Relaxed surfaces of CN4Ti2 (Immm)

Miller indices refer to the conventional cell with roughly a = 3.9 Å, b = 3.1 Å, c = 13.8 Å. A slab's termination, or an adsorbate's site, needn't be the most stable one. Unless it was free, the lattice is the bulk crystal's, which may come from another functional.

A (101) slab (4 C, 16 N and 8 Ti atoms), relaxed in r2SCAN:
28
Lattice="3.1173 0 0 1.5587 7.2907 0 0 0 28.2995" pbc="T T F"
N 3.117 3.648 7.416
Ti 1.559 2.605 7.836
N 3.117 1.055 7.944
C 1.559 7.193 8.333
N 1.559 6.036 8.726
Ti 3.117 4.613 9.104
N 1.559 3.402 9.519
N 3.117 4.839 11.171
Ti 1.559 3.687 11.542
N 3.117 2.237 11.946
C 3.117 1.059 12.252
N 1.559 7.17 12.559
Ti 3.117 5.731 12.961
N 1.559 4.562 13.321
N 3.117 5.967 14.979
Ti 1.559 4.798 15.338
N 3.117 3.359 15.741
C 3.117 2.18 16.047
N 3.117 1.002 16.353
Ti 3.117 6.842 16.758
N 1.559 5.69 17.129
N 3.117 7.127 18.78
Ti 1.559 5.916 19.196
N 3.117 4.493 19.574
C 3.117 3.337 19.966
N 3.117 2.184 20.355
Ti 1.559 0.633 20.464
N 1.559 6.881 20.884

A (100) slab (6 C, 24 N and 12 Ti atoms), relaxed in r2SCAN:
42
Lattice="3.1173 0 0 0 14.0313 0 0 0 24.6188" pbc="T T F"
N 1.559 5.795 7.129
C 1.559 7.016 7.125
N 1.559 8.236 7.129
N 1.559 3.162 7.383
N 1.559 10.869 7.383
Ti 0 4.288 7.486
Ti 0 9.744 7.486
C 0 0 9.333
N 0 1.219 9.33
Ti 1.559 2.712 9.264
N 0 3.986 9.326
N 0 10.046 9.326
Ti 1.559 11.319 9.264
N 0 12.812 9.33
N 1.559 3.079 11.317
N 1.559 5.798 11.333
C 1.559 7.016 11.332
N 1.559 8.234 11.333
N 1.559 10.952 11.317
Ti 0 4.295 11.359
Ti 0 9.737 11.359
C 0 0 13.287
N 0 1.218 13.286
Ti 1.559 2.721 13.26
N 0 3.937 13.302
N 0 10.095 13.302
Ti 1.559 11.31 13.26
N 0 12.813 13.286
N 1.559 3.03 15.292
N 1.559 5.797 15.289
C 1.559 7.016 15.286
N 1.559 8.235 15.289
N 1.559 11.001 15.292
Ti 0 4.304 15.355
Ti 0 9.728 15.355
Ti 1.559 2.728 17.133
Ti 1.559 11.303 17.133
N 0 3.854 17.236
N 0 10.178 17.236
C 0 0 17.494
N 0 1.221 17.49
N 0 12.811 17.49
